Relaxed structures from a DFT study of these cases:
- tetrakis(ethylmethylamido)hafnium adsorbed on a full inhibitor layer of trimethoxy(propyl)silane (bound by Si(nPr)(OMe)3 → SiC6H15O3* + ½ H2; 1.9 per nm²) on bare Ru(0001)
- the reaction Hf(NEtMe)4 → C12H31HfN4* + H* (by C-H scission; Hf(NEtMe)4 = tetrakis(ethylmethylamido)hafnium) at a full inhibitor layer of trimethoxy(propyl)silane (bound by Si(nPr)(OMe)3 → SiC6H15O3* + ½ H2; 1.9 per nm²) on bare Ru(0001)
- the reaction Hf(NEtMe)4 → Hf(NEtMe)3* + NEtMe* (Hf(NEtMe)4 = tetrakis(ethylmethylamido)hafnium) at a full inhibitor layer of trimethoxy(propyl)silane (bound by Si(nPr)(OMe)3 → SiC6H15O3* + ½ H2; 1.9 per nm²) on bare Ru(0001)
- the reaction [C6H15O3Si]* + Hf(NEtMe)4 → NEtMe* + [C6H15O3Si]Hf(NEtMe)3* (Hf(NEtMe)4 = tetrakis(ethylmethylamido)hafnium) at a full inhibitor layer of trimethoxy(propyl)silane (bound by Si(nPr)(OMe)3 → SiC6H15O3* + ½ H2; 1.9 per nm²) on bare Ru(0001)
- tetrakis(ethylmethylamido)hafnium adsorbed on a full inhibitor layer of trimethoxy(propyl)silane (bound by Si(nPr)(OMe)3 → SiC6H15O3* + ½ H2; 1.9 per nm²), less one molecule per cell, on bare Ru(0001)
- the reaction Hf(NEtMe)4 → C12H31HfN4* + H* (by C-H scission; Hf(NEtMe)4 = tetrakis(ethylmethylamido)hafnium) at a full inhibitor layer of trimethoxy(propyl)silane (bound by Si(nPr)(OMe)3 → SiC6H15O3* + ½ H2; 1.9 per nm²), less one molecule per cell, on bare Ru(0001)

They can include metastable forms and reference structures, such as a clean host or a free molecule. Learned potentials proposed many of the starting structures, and made any amorphous part.

A slab (C24H62HfN4O6Ru100Si2), relaxed in r2SCAN+rVV10 with the first 50 atoms held:
199
Lattice="13.485 0 0 -6.7425 11.6784 0 0 0 30" pbc="T T F"
Ru 0 1.557 6
Ru 2.697 1.557 6
Ru 5.394 1.557 6
Ru 8.091 1.557 6
Ru 10.788 1.557 6
Ru -1.349 3.893 6
Ru 1.348 3.893 6
Ru 4.045 3.893 6
Ru 6.742 3.893 6
Ru 9.439 3.893 6
Ru -2.697 6.229 6
Ru 0 6.229 6
Ru 2.697 6.229 6
Ru 5.394 6.229 6
Ru 8.091 6.229 6
Ru -4.046 8.564 6
Ru -1.349 8.564 6
Ru 1.348 8.564 6
Ru 4.045 8.564 6
Ru 6.742 8.564 6
Ru -5.394 10.9 6
Ru -2.697 10.9 6
Ru 0 10.9 6
Ru 2.697 10.9 6
Ru 5.394 10.9 6
Ru 1.348 0.779 8.126
Ru 4.045 0.779 8.126
Ru 6.742 0.779 8.126
Ru 9.439 0.779 8.126
Ru 12.136 0.779 8.126
Ru 0 3.114 8.126
Ru 2.697 3.114 8.126
Ru 5.394 3.114 8.126
Ru 8.091 3.114 8.126
Ru 10.788 3.114 8.126
Ru -1.349 5.45 8.126
Ru 1.348 5.45 8.126
Ru 4.045 5.45 8.126
Ru 6.742 5.45 8.126
Ru 9.439 5.45 8.126
Ru -2.697 7.786 8.126
Ru 0 7.786 8.126
Ru 2.697 7.786 8.126
Ru 5.394 7.786 8.126
Ru 8.091 7.786 8.126
Ru -4.046 10.121 8.126
Ru -1.349 10.121 8.126
Ru 1.348 10.121 8.126
Ru 4.045 10.121 8.126
Ru 6.742 10.121 8.126
Ru 2.702 1.558 10.234
Ru 5.405 1.552 10.241
Ru -1.343 3.903 10.247
Ru 4.047 3.889 10.239
Ru 6.741 3.893 10.246
Ru -2.683 6.224 10.25
Ru 2.693 6.235 10.249
Ru 5.397 6.235 10.236
Ru 8.094 6.24 10.247
Ru -1.354 8.558 10.232
Ru 4.036 8.561 10.235
Ru -2.697 10.897 10.236
Ru 5.399 10.905 10.23
Ru -0.004 1.559 10.26
Ru 8.091 1.551 10.258
Ru 10.79 1.56 10.262
Ru 1.341 3.899 10.253
Ru 9.441 3.9 10.256
Ru 0.001 6.219 10.27
Ru -4.066 8.555 10.277
Ru 1.345 8.571 10.261
Ru 6.758 8.577 10.263
Ru -5.406 10.889 10.256
Ru -0.004 10.905 10.259
Ru 2.681 10.914 10.268
Ru 1.366 0.834 12.3
Ru 9.475 0.833 12.34
Ru 12.143 0.812 12.28
Ru -0.002 3.104 12.299
Ru 2.71 3.139 12.269
Ru 5.362 3.147 12.286
Ru 8.094 3.144 12.272
Ru 10.807 3.143 12.28
Ru 6.727 5.421 12.274
Ru 9.447 5.423 12.292
Ru 4.066 5.453 12.273
Ru -2.687 7.797 12.27
Ru 0.005 7.811 12.284
Ru 2.717 7.784 12.27
Ru 5.352 7.763 12.254
Ru -1.347 10.069 12.277
Ru 1.356 10.116 12.347
Ru 4.024 10.106 12.255
Ru 3.942 0.798 12.355
Ru 6.767 0.845 12.431
Ru 1.4 5.445 12.354
Ru -1.32 5.461 12.428
Ru -4.036 10.096 12.375
Ru 6.651 10.149 12.435
Ru 8.075 7.711 12.465
H 5.342 0.008 13.165
C 2.907 0.454 14.211
H 1.797 0.747 14.165
H 11.972 0.526 14.42
H -1.829 7.807 14.359
H 3.998 10.129 14.409
H 6.789 5.485 14.545
H 9.194 5.551 14.512
H -0.092 7.629 14.486
H 4.867 8.575 14.512
H -1.779 10.121 14.503
N -3.841 10.699 14.493
C 6.809 1.128 14.62
H 5.714 2.988 14.606
C -1.174 5.757 14.617
N 6.095 10.297 14.614
O 9.668 0.939 14.666
H 7.44 3.204 14.658
O 1.591 5.429 14.721
H 5.858 6.983 14.66
N 7.962 7.252 14.674
O 1.481 10.322 14.663
Hf 7.992 9.406 14.82
H 9.457 3.001 14.937
H 3.423 6.316 14.924
H -3.469 7.065 14.9
C -1.05 7.256 14.919
H 2.332 8.464 14.854
C 4.858 9.599 14.887
H 0.155 0.516 14.963
H 5.959 0.539 14.976
H 11.115 2.379 14.961
H -2.122 5.355 14.987
C 6.763 6.495 15.018
C 12.691 0.001 15.094
C 6.636 2.574 15.071
H 3.433 4.561 15.132
C 9.124 6.485 15.128
Si 8.259 0.225 15.182
H 3.122 2.35 15.168
C -2.67 10.196 15.166
C 10.088 2.176 15.277
C 3.421 1.319 15.352
H 4.502 1.307 15.415
Si 0.195 4.895 15.44
C 2.872 5.474 15.355
O 0.062 3.253 15.519
H -2.873 9.185 15.529
C 1.859 9.215 15.495
H 0.972 8.786 15.95
H 4.626 9.573 15.957
H -2.392 10.813 16.026
H 6.667 6.326 16.098
H 1.013 1.589 16.246
H 3.021 0.994 16.323
H 2.545 9.538 16.278
H 10.04 2.075 16.364
H 2.75 5.604 16.432
C -1.113 7.738 16.374
H -1.053 8.826 16.428
C 12.198 0.156 16.526
C 0.805 2.608 16.555
C 6.548 2.812 16.581
C 9.136 6.073 16.598
H 4.432 11.487 16.663
O 8.514 0.134 16.815
H 12.21 1.211 16.788
H 1.753 3.108 16.758
H 6.307 3.857 16.795
H 8.348 5.359 16.842
H 10.089 5.588 16.82
H -2.051 7.435 16.846
H 6.268 8.366 16.799
N -5.423 9.475 16.929
H 5.768 2.194 17.033
O 0.47 5.321 17.027
H -0.291 7.334 16.96
H 7.491 2.57 17.077
H 9.036 6.947 17.245
H 6.118 11.304 17.211
H -0.22 11.351 17.264
H 0.23 2.577 17.483
C 6.947 8.78 17.549
H -3.57 10.254 17.474
H -1.241 4.332 17.72
C 0.777 11.367 17.721
C -4.504 9.951 17.945
C -0.438 4.998 18.062
H 1.012 10.357 18.072
H 1.528 0.31 18.153
H 7.285 7.934 18.171
H 6.332 9.424 18.194
H -0.901 5.907 18.455
H 7.489 0.361 18.58
H -4.246 9.12 18.628
C -5.011 11.123 18.787
H 0.098 4.502 18.875
H -5.928 10.877 19.326
H -4.261 11.411 19.528

A slab (C12H30O6Ru100Si2), relaxed in r2SCAN+rVV10 with the first 50 atoms held:
150
Lattice="13.485 0 0 -6.7425 11.6784 0 0 0 27.5" pbc="T T F"
Ru 0 1.557 6
Ru 2.697 1.557 6
Ru 5.394 1.557 6
Ru 8.091 1.557 6
Ru 10.788 1.557 6
Ru -1.349 3.893 6
Ru 1.348 3.893 6
Ru 4.045 3.893 6
Ru 6.742 3.893 6
Ru 9.439 3.893 6
Ru -2.697 6.229 6
Ru 0 6.229 6
Ru 2.697 6.229 6
Ru 5.394 6.229 6
Ru 8.091 6.229 6
Ru -4.046 8.564 6
Ru -1.349 8.564 6
Ru 1.348 8.564 6
Ru 4.045 8.564 6
Ru 6.742 8.564 6
Ru -5.394 10.9 6
Ru -2.697 10.9 6
Ru 0 10.9 6
Ru 2.697 10.9 6
Ru 5.394 10.9 6
Ru 1.348 0.779 8.126
Ru 4.045 0.779 8.126
Ru 6.742 0.779 8.126
Ru 9.439 0.779 8.126
Ru 12.136 0.779 8.126
Ru 0 3.114 8.126
Ru 2.697 3.114 8.126
Ru 5.394 3.114 8.126
Ru 8.091 3.114 8.126
Ru 10.788 3.114 8.126
Ru -1.349 5.45 8.126
Ru 1.348 5.45 8.126
Ru 4.045 5.45 8.126
Ru 6.742 5.45 8.126
Ru 9.439 5.45 8.126
Ru -2.697 7.786 8.126
Ru 0 7.786 8.126
Ru 2.697 7.786 8.126
Ru 5.394 7.786 8.126
Ru 8.091 7.786 8.126
Ru -4.046 10.121 8.126
Ru -1.349 10.121 8.126
Ru 1.348 10.121 8.126
Ru 4.045 10.121 8.126
Ru 6.742 10.121 8.126
Ru 5.399 1.554 10.245
Ru 6.744 3.896 10.246
Ru -2.694 6.225 10.244
Ru 5.394 6.227 10.248
Ru -1.351 8.57 10.246
Ru 4.044 8.566 10.249
Ru 6.746 8.563 10.247
Ru -2.697 10.899 10.243
Ru 0.002 10.904 10.249
Ru -0.003 1.554 10.258
Ru 2.693 1.56 10.252
Ru 8.087 1.554 10.251
Ru 10.788 1.557 10.257
Ru -1.346 3.893 10.251
Ru 1.348 3.893 10.267
Ru 4.042 3.896 10.26
Ru 9.44 3.894 10.251
Ru -0.002 6.226 10.255
Ru 2.7 6.231 10.262
Ru 8.087 6.232 10.257
Ru -4.052 8.565 10.263
Ru 1.349 8.563 10.261
Ru -5.393 10.898 10.253
Ru 2.694 10.902 10.269
Ru 5.391 10.902 10.251
Ru 12.145 0.749 12.286
Ru 1.356 0.75 12.3
Ru 4.006 0.779 12.29
Ru 6.704 0.796 12.339
Ru 9.46 0.802 12.349
Ru -0.004 3.088 12.34
Ru 2.718 3.09 12.286
Ru 5.374 3.128 12.313
Ru 10.765 3.123 12.278
Ru 8.114 3.155 12.283
Ru 9.408 5.448 12.294
Ru -1.379 5.47 12.344
Ru 1.381 5.463 12.345
Ru 4.074 5.467 12.298
Ru 6.748 5.461 12.307
Ru -2.72 7.808 12.306
Ru -0.002 7.802 12.276
Ru 2.731 7.79 12.285
Ru 5.395 7.789 12.305
Ru 8.075 7.787 12.304
Ru -4.044 10.13 12.307
Ru -1.382 10.117 12.279
Ru 1.344 10.099 12.34
Ru 4.086 10.102 12.293
Ru 6.736 10.121 12.307
H 5.485 2.863 14.333
H -2.463 7.616 14.395
C 6.453 0.902 14.491
C -1.518 5.657 14.502
O 9.329 0.828 14.61
O -0.097 3.159 14.601
O 1.34 5.481 14.633
H -0.703 7.672 14.613
O 1.235 10.154 14.595
H 5.567 0.291 14.724
H -2.433 5.124 14.801
H 7.164 2.921 14.884
C -1.608 7.117 14.928
H 1.756 8.193 14.86
H 0.161 1.158 14.958
C 6.243 2.33 14.98
H 3.271 6.089 14.956
Si 7.94 0.071 15.112
H 1.639 2.122 15.112
H 10.881 2.083 15.062
Si -0.075 4.752 15.118
H 11.249 0.35 15.214
H 2.999 4.354 15.207
H 3.062 9.346 15.212
C 0.566 2.104 15.323
C 1.989 9.16 15.313
C 10.491 1.118 15.397
C 2.575 5.351 15.362
H 0.387 2.214 16.393
C 5.677 2.466 16.392
H 2.391 5.528 16.422
C -1.855 7.39 16.411
H 1.698 9.161 16.364
H 10.221 1.15 16.452
H 4.745 1.901 16.485
H 5.468 3.513 16.627
H -2 8.459 16.585
O 8.147 0.014 16.745
H -2.753 6.868 16.749
O 0.125 4.664 16.752
H -1.009 7.052 17.015
H 6.384 2.087 17.131
H -1.59 3.503 17.08
H -0.552 11.048 17.124
C -0.897 4.171 17.605
C 0.412 11.184 17.624
H -1.474 4.998 18.025
H 0.734 10.222 18.032
H -0.431 3.615 18.421
H 7.017 0.203 18.452
